Relaxed structures: F-43m AlAs(111)A on R-3m GaGeTe(0001)

4 cells of AlAs(111)A on 4 of GaGeTe(0001), with [10-1] along [1-210]; the film is strained by +1.2% and +1.2% in the plane and −0.5% along its normal. The learned potential PET-MAD placed the film on the substrate, for up to three pairs of terminations. DFT then relaxed up to 6 Å on each side of the interface, with the rest of the substrate held and the rest of the film rigid, and the same atoms of each slab alone.

The interface (28 Al, 28 As, 16 Ga, 16 Ge and 16 Te atoms), relaxed in r2SCAN+rVV10:
104
Lattice="8.1077 0 0 -4.0539 7.0215 0 0 0 57.6" pbc="T T F"
Te 0.008 0.002 6.963
Te 4.062 0.002 6.963
Te -2.019 3.513 6.963
Te 2.035 3.513 6.963
Ga 2.033 1.173 8.22
Ga 6.087 1.173 8.22
Ga 0.007 4.684 8.22
Ga 4.06 4.684 8.22
Ge 2.028 1.17 10.643
Ge 6.082 1.17 10.643
Ge 0.001 4.681 10.643
Ge 4.055 4.681 10.643
Ge 0 2.341 11.455
Ge 4.054 2.341 11.455
Ge -2.027 5.851 11.455
Ge 2.027 5.851 11.455
Ga 0 2.341 13.879
Ga 4.054 2.341 13.879
Ga -2.027 5.851 13.879
Ga 2.027 5.851 13.879
Te 0 0 15.139
Te 4.054 0 15.139
Te -2.027 3.511 15.139
Te 2.027 3.511 15.139
Te 0 2.341 18.705
Te 4.054 2.341 18.705
Te -2.027 5.851 18.705
Te 2.027 5.851 18.705
Ga 0 0 19.965
Ga 4.054 0 19.965
Ga -2.027 3.511 19.965
Ga 2.027 3.511 19.965
Ge 0 0 22.389
Ge 4.054 0 22.389
Ge -2.027 3.511 22.389
Ge 2.027 3.511 22.389
Ge 2.024 1.171 23.19
Ge 6.078 1.172 23.187
Ge -0.004 4.683 23.192
Ge 4.052 4.683 23.19
Ga 2.011 1.103 25.617
Ga 6.065 1.179 25.616
Ga -0.087 4.73 25.619
Ga 4.103 4.728 25.617
Te -0.003 2.355 26.836
Te 4.028 2.355 26.835
Te 2.012 5.845 26.836
Te -2.045 5.861 26.997
Al 0.129 2.429 29.894
Al 3.915 2.417 29.894
Al 2.012 5.69 29.894
As 2.024 0.943 30.082
As 6.08 1.167 30.149
As -0.23 4.811 30.08
As 4.247 4.792 30.082
Al 2.024 1.167 32.548
Al -0.01 4.683 32.546
Al 4.052 4.679 32.548
Al 6.079 1.168 32.647
As -2.03 3.517 33.394
As 2.023 3.51 33.387
As -4.046 7.013 33.394
As -0.011 7.015 33.394
Al -2.021 3.503 35.848
Al 2.033 3.503 35.848
Al -4.048 7.014 35.848
Al 0.006 7.014 35.848
As 0.006 2.333 36.648
As 4.06 2.333 36.648
As -2.021 5.844 36.648
As 2.033 5.844 36.648
Al 0.006 2.333 39.105
Al 4.06 2.333 39.105
Al -2.021 5.844 39.105
Al 2.033 5.844 39.105
As 2.033 1.163 39.905
As 6.087 1.163 39.905
As 0.006 4.674 39.905
As 4.06 4.674 39.905
Al 2.033 1.163 42.362
Al 6.087 1.163 42.362
Al 0.006 4.673 42.362
Al 4.06 4.673 42.362
As -2.021 3.503 43.162
As 2.033 3.503 43.162
As -4.048 7.014 43.162
As 0.006 7.014 43.162
Al -2.021 3.503 45.619
Al 2.033 3.503 45.619
Al -4.048 7.014 45.619
Al 0.006 7.014 45.619
As 4.064 2.338 46.337
As -2.026 5.838 46.333
As 2.034 5.844 46.349
As 0.013 2.336 46.589
Al 4.074 2.486 48.755
Al -2.179 5.738 48.759
Al 2.153 5.753 48.799
Al -0.03 2.35 49.182
As 2.123 1.109 49.613
As 5.976 1.083 49.683
As -0.018 4.804 49.687
As 4.06 4.649 49.828
Al 4.014 0.018 50.64

The strained slab of F-43m AlAs(111)A alone (28 Al and 28 As atoms), relaxed in r2SCAN+rVV10:
56
Lattice="8.1077 0 0 -4.0539 7.0215 0 0 0 33.6" pbc="T T F"
As 2.013 0.932 6.519
Al 0.133 2.436 6.502
Al 3.887 2.427 6.503
As -0.245 4.813 6.516
As 4.245 4.796 6.519
Al 2.003 5.674 6.502
As 6.067 1.168 6.582
Al 2.012 1.164 8.995
Al -0.021 4.684 8.992
Al 4.044 4.682 8.995
Al 6.067 1.169 9.097
As 2.013 3.51 9.851
As 6.067 3.52 9.852
As -0.023 7.015 9.853
As 4.051 7.014 9.852
Al 2.017 3.506 12.307
Al 6.071 3.506 12.307
Al -0.01 7.017 12.307
Al 4.044 7.017 12.307
As -0.01 2.336 13.107
As 4.044 2.336 13.107
As -2.037 5.846 13.107
As 2.017 5.846 13.107
Al -0.01 2.336 15.564
Al 4.044 2.336 15.564
Al -2.037 5.846 15.564
Al 2.017 5.846 15.564
As 2.017 1.165 16.364
As 6.071 1.165 16.364
As -0.01 4.676 16.364
As 4.044 4.676 16.364
Al 2.017 1.165 18.821
Al 6.071 1.165 18.821
Al -0.01 4.676 18.821
Al 4.044 4.676 18.821
As 2.017 3.506 19.621
As 6.071 3.506 19.621
As -0.01 7.017 19.621
As 4.044 7.017 19.621
Al 2.017 3.506 22.078
Al 6.071 3.506 22.078
Al -0.01 7.017 22.078
Al 4.044 7.017 22.078
As 4.047 2.341 22.796
As -2.042 5.841 22.792
As 2.017 5.847 22.808
As -0.004 2.339 23.048
Al 4.058 2.489 25.214
Al -2.195 5.74 25.218
Al 2.137 5.755 25.258
Al -0.046 2.352 25.641
As 2.107 1.111 26.072
As 5.96 1.086 26.142
As -0.034 4.807 26.146
As 4.044 4.652 26.287
Al 3.998 0.021 27.099

The interface (28 Al, 28 As, 16 Ga, 16 Ge and 16 Te atoms), relaxed in r2SCAN+rVV10:
104
Lattice="8.1077 0 0 -4.0539 7.0215 0 0 0 60.48" pbc="T T F"
Te 0.008 0.002 7.738
Te 4.062 0.002 7.738
Te -2.019 3.513 7.738
Te 2.035 3.513 7.738
Ga 2.033 1.173 8.995
Ga 6.087 1.173 8.995
Ga 0.007 4.684 8.995
Ga 4.06 4.684 8.995
Ge 2.028 1.17 11.418
Ge 6.082 1.17 11.418
Ge 0.001 4.681 11.418
Ge 4.055 4.681 11.418
Ge 0 2.341 12.23
Ge 4.054 2.341 12.23
Ge -2.027 5.851 12.23
Ge 2.027 5.851 12.23
Ga 0 2.341 14.654
Ga 4.054 2.341 14.654
Ga -2.027 5.851 14.654
Ga 2.027 5.851 14.654
Te 0 0 15.914
Te 4.054 0 15.914
Te -2.027 3.511 15.914
Te 2.027 3.511 15.914
Te 0 2.341 19.48
Te 4.054 2.341 19.48
Te -2.027 5.851 19.48
Te 2.027 5.851 19.48
Ga 0 0 20.74
Ga 4.054 0 20.74
Ga -2.027 3.511 20.74
Ga 2.027 3.511 20.74
Ge 0 0 23.164
Ge 4.054 0 23.164
Ge -2.027 3.511 23.164
Ge 2.027 3.511 23.164
Ge 4.053 4.682 23.929
Ge 2.024 1.172 23.98
Ge 6.079 1.172 23.981
Ge -0.002 4.682 23.982
Ga 4.053 4.683 26.334
Ga 2.017 1.177 26.422
Ga 6.064 1.172 26.424
Ga -0.01 4.694 26.424
Te 2.062 5.831 27.645
Te -0.01 2.346 27.694
Te 4.043 2.382 27.656
Te -2.067 5.842 27.657
As 0.039 7.013 30.304
Al 4.108 1.921 32.056
Al -1.623 6.037 32.056
Al 1.719 6.043 32.05
Al 0.053 2.325 32.555
As 2.147 3.535 32.742
As 6.064 3.536 32.74
As 4.105 6.928 32.742
As 0.052 7.007 33.534
Al -2.005 3.514 35.329
Al 2.095 3.514 35.327
Al -4.009 6.984 35.327
Al 0.045 7.012 35.822
As 2.07 1.161 36.241
As 6.124 1.161 36.241
As 0.043 4.672 36.241
As 4.097 4.672 36.241
Al 2.07 1.161 38.698
Al 6.124 1.161 38.698
Al 0.043 4.672 38.698
Al 4.097 4.672 38.698
As 0.043 2.332 39.498
As 4.097 2.332 39.498
As -1.984 5.842 39.498
As 2.07 5.842 39.498
Al 0.043 2.332 41.955
Al 4.097 2.332 41.955
Al -1.984 5.842 41.955
Al 2.07 5.842 41.955
As -1.984 3.502 42.755
As 2.07 3.502 42.755
As -4.011 7.013 42.755
As 0.043 7.013 42.755
Al -1.984 3.502 45.212
Al 2.07 3.502 45.212
Al -4.011 7.013 45.212
Al 0.043 7.013 45.212
As 2.07 1.161 46.012
As 6.124 1.161 46.012
As 0.043 4.672 46.012
As 4.097 4.672 46.012
Al 2.047 1.179 48.476
Al 6.132 1.177 48.477
Al 0.036 4.665 48.477
Al 4.091 4.679 48.472
As 0.034 2.341 49.24
As 4.089 2.316 49.275
As -1.973 5.862 49.278
As 2.044 5.862 49.276
Al 0.028 2.351 51.701
Al 4.084 2.864 51.675
Al -2.453 5.596 51.682
Al 2.51 5.596 51.683
As 0.028 0.062 52.734
As -1.953 3.488 52.737
As 2.014 3.489 52.732

The strained slab of F-43m AlAs(111)A alone (28 Al and 28 As atoms), relaxed in r2SCAN+rVV10:
56
Lattice="8.1077 0 0 -4.0539 7.0215 0 0 0 35.84" pbc="T T F"
As 6.146 1.146 6.751
Al -0.192 2.18 8.31
Al 4.373 2.172 8.305
Al 2.083 6.12 8.311
As 2.089 3.489 8.803
Al -1.977 5.838 9.252
As -1.968 3.49 9.41
As -4.01 7.012 9.422
As 0.061 7.005 9.41
Al 2.082 3.496 11.511
Al -1.972 3.508 11.838
Al -3.988 7 11.844
Al 0.045 7 11.838
As 2.081 1.156 12.56
As 6.135 1.156 12.56
As 0.054 4.667 12.56
As 4.108 4.667 12.56
Al 2.081 1.156 15.017
Al 6.135 1.156 15.017
Al 0.054 4.667 15.017
Al 4.108 4.667 15.017
As 0.054 2.326 15.817
As 4.108 2.326 15.817
As -1.973 5.837 15.817
As 2.081 5.837 15.817
Al 0.054 2.326 18.274
Al 4.108 2.326 18.274
Al -1.973 5.837 18.274
Al 2.081 5.837 18.274
As -1.973 3.496 19.074
As 2.081 3.496 19.074
As -4 7.007 19.074
As 0.054 7.007 19.074
Al -1.973 3.496 21.531
Al 2.081 3.496 21.531
Al -4 7.007 21.531
Al 0.054 7.007 21.531
As 2.081 1.156 22.331
As 6.135 1.156 22.331
As 0.054 4.667 22.331
As 4.108 4.667 22.331
Al 2.057 1.174 24.795
Al 6.142 1.171 24.796
Al 0.047 4.659 24.796
Al 4.101 4.674 24.79
As 0.044 2.336 25.558
As 4.1 2.31 25.593
As -1.963 5.856 25.596
As 2.055 5.856 25.595
Al 0.039 2.346 28.02
Al 4.095 2.859 27.994
Al -2.442 5.59 28.001
Al 2.521 5.591 28.001
As 0.039 0.056 29.053
As -1.942 3.482 29.056
As 2.025 3.483 29.051
